Relaxed structures from a DFT study of the gas-phase ligand exchange Sc(MeCp)3 + AlH3 → ScH(MeCp)2 + AlH2(MeCp)

They can include metastable forms and fragments. Learned potentials proposed many of the starting structures.

A free molecule (18 C, 21 H and 1 Sc atoms, singlet), relaxed in ωB97X-D3(BJ):
40
pbc="F F F"
Sc -0.093 -0.055 -0.703
C 2.583 -0.567 1.626
H 3.657 -0.456 1.854
H 2.297 -1.596 1.893
H 2.036 0.121 2.29
C 2.308 -0.271 0.177
C 2.145 1.025 -0.388
H 2.184 1.957 0.173
C 1.961 0.889 -1.781
H 1.814 1.696 -2.497
C 2.003 -0.495 -2.088
H 1.897 -0.936 -3.081
C 2.265 -1.195 -0.89
H 2.36 -2.275 -0.793
C -0.326 2.524 1.777
H -0.477 1.708 2.502
H 0.745 2.775 1.766
H -0.867 3.405 2.159
C -0.821 2.141 0.407
C -0.299 2.561 -0.836
H 0.59 3.174 -0.973
C -1.074 1.992 -1.87
H -0.91 2.119 -2.942
C -2.139 1.274 -1.268
H -2.934 0.751 -1.798
C -1.98 1.364 0.132
H -2.637 0.938 0.888
C -1.511 -1.527 2.241
H -2.229 -0.713 2.425
H -0.564 -1.264 2.74
H -1.903 -2.43 2.738
C -1.308 -1.768 0.769
C -0.175 -2.396 0.18
H 0.691 -2.758 0.731
C -0.385 -2.488 -1.212
H 0.295 -2.922 -1.943
C -1.65 -1.912 -1.497
H -2.111 -1.83 -2.483
C -2.23 -1.518 -0.271
H -3.203 -1.046 -0.152

A free molecule (12 C, 15 H and 1 Sc atoms, singlet), relaxed in ωB97X-D3(BJ):
28
pbc="F F F"
Sc -0.063 0.467 0.409
C 1.575 -2.66 0.397
H 0.69 -3.202 0.763
H 2.465 -3.225 0.72
H 1.555 -2.674 -0.703
C 1.62 -1.256 0.935
C 1.059 -0.806 2.16
H 0.466 -1.416 2.846
C 1.412 0.557 2.351
H 1.123 1.186 3.191
C 2.178 0.96 1.232
H 2.582 1.959 1.062
C 2.303 -0.154 0.359
H 2.843 -0.17 -0.59
C -2.633 2.338 -1.109
H -1.98 3.223 -1.107
H -3.228 2.361 -0.185
H -3.32 2.423 -1.968
C -1.833 1.069 -1.2
C -0.623 0.884 -1.924
H -0.09 1.662 -2.475
C -0.239 -0.48 -1.825
H 0.646 -0.931 -2.275
C -1.199 -1.143 -1.025
H -1.188 -2.199 -0.752
C -2.176 -0.187 -0.639
H -3.046 -0.374 -0.006
H -0.9 1.789 1.357

The products' complex (1 Al, 18 C, 24 H and 1 Sc atoms, singlet), relaxed in ωB97X-D3(BJ):
44
pbc="F F F"
Sc -0.555 -1.173 -0.494
C -3.411 0.786 0.094
H -4.292 1.28 -0.347
H -3.773 0.038 0.815
H -2.843 1.544 0.652
C -2.574 0.147 -0.981
C -1.503 0.745 -1.694
H -1.109 1.747 -1.531
C -1.038 -0.176 -2.671
H -0.214 -0.008 -3.366
C -1.817 -1.349 -2.566
H -1.705 -2.249 -3.171
C -2.753 -1.158 -1.514
H -3.5 -1.881 -1.181
C 2.802 -2.19 -0.187
H 3.487 -3.043 -0.047
H 3.016 -1.747 -1.171
H 3.031 -1.442 0.585
C 1.373 -2.648 -0.088
C 0.574 -2.663 1.084
H 0.882 -2.288 2.06
C -0.682 -3.249 0.767
H -1.514 -3.391 1.459
C -0.667 -3.596 -0.601
H -1.484 -4.06 -1.155
C 0.591 -3.207 -1.136
H 0.917 -3.338 -2.17
C 1.867 3.028 -0.777
H 2.955 2.886 -0.862
H 1.381 2.294 -1.439
H 1.629 4.034 -1.163
C 1.415 2.879 0.65
C 2.198 3.013 1.81
H 3.285 3.118 1.819
C 1.363 2.926 2.951
H 1.703 2.931 3.987
C 0.047 2.719 2.527
H -0.834 2.601 3.16
C 0.049 2.672 1.085
H -0.833 2.749 0.447
Al 0.676 0.714 1.232
H 0.941 0.103 -0.331
H -0.774 -0.18 1.207
H 1.695 0.082 2.252

An intermediate (1 Al, 18 C, 24 H and 1 Sc atoms, singlet), relaxed in ωB97X-D3(BJ):
44
pbc="F F F"
Sc -0.669 0.068 -0.651
C 3.89 -1.854 0.839
H 4.963 -1.606 0.785
H 3.775 -2.917 0.583
H 3.574 -1.715 1.887
C 3.086 -0.989 -0.086
C 3.062 0.467 -0.069
H 3.886 1.084 0.309
C 2.201 0.89 -1.14
H 2.061 1.925 -1.451
C 1.631 -0.254 -1.714
H 1.019 -0.269 -2.625
C 2.215 -1.407 -1.073
H 1.99 -2.447 -1.313
C -2.312 2.496 1.179
H -3.045 1.764 1.552
H -1.457 2.515 1.871
H -2.789 3.489 1.212
C -1.869 2.164 -0.22
C -0.622 2.515 -0.807
H 0.177 3.053 -0.297
C -0.603 2.03 -2.136
H 0.214 2.139 -2.85
C -1.827 1.361 -2.377
H -2.127 0.88 -3.309
C -2.612 1.465 -1.2
H -3.616 1.065 -1.068
C -1.479 -1.316 2.489
H -1.961 -0.359 2.74
H -0.445 -1.283 2.862
H -2.013 -2.112 3.034
C -1.512 -1.579 1.009
C -0.501 -2.22 0.25
H 0.457 -2.551 0.645
C -0.941 -2.32 -1.095
H -0.383 -2.759 -1.923
C -2.223 -1.728 -1.179
H -2.836 -1.641 -2.076
C -2.571 -1.27 0.121
H -3.503 -0.781 0.403
Al 1.721 0.944 1.483
H 2.078 0.061 2.766
H 1.691 2.536 1.638
H 0.226 0.465 1.004

The reactants' complex (1 Al, 18 C, 24 H and 1 Sc atoms, singlet), relaxed in ωB97X-D3(BJ):
44
pbc="F F F"
Sc -0.844 -0.066 -0.177
C -1.714 2.925 1.421
H -2.468 3.72 1.538
H -1.704 2.342 2.355
H -0.735 3.415 1.313
C -2.036 2.063 0.23
C -1.472 2.164 -1.067
H -0.698 2.871 -1.366
C -2.071 1.186 -1.899
H -1.841 1.011 -2.951
C -3.018 0.478 -1.123
H -3.655 -0.333 -1.474
C -2.992 1.016 0.191
H -3.607 0.691 1.031
C 2.422 0.669 2.24
H 3.453 1.054 2.312
H 2.386 -0.253 2.841
H 1.742 1.409 2.688
C 2.077 0.415 0.803
C 2.604 -0.633 -0.019
H 3.083 -1.539 0.363
C 2.022 -0.502 -1.319
H 2.219 -1.159 -2.168
C 1.228 0.65 -1.337
H 0.841 1.134 -2.234
C 1.256 1.218 -0.006
H 0.911 2.214 0.273
C -1.865 -3.011 -1.729
H -2.873 -2.661 -1.995
H -1.179 -2.734 -2.546
H -1.896 -4.112 -1.688
C -1.414 -2.442 -0.411
C -0.071 -2.376 0.056
H 0.803 -2.729 -0.486
C -0.072 -1.809 1.352
H 0.8 -1.644 1.98
C -1.417 -1.51 1.694
H -1.759 -1.063 2.628
C -2.239 -1.929 0.618
H -3.324 -1.84 0.571
Al 4.568 0.342 -0.586
H 5.287 0.245 0.849
H 5.109 -0.693 -1.688
H 4.15 1.806 -1.08
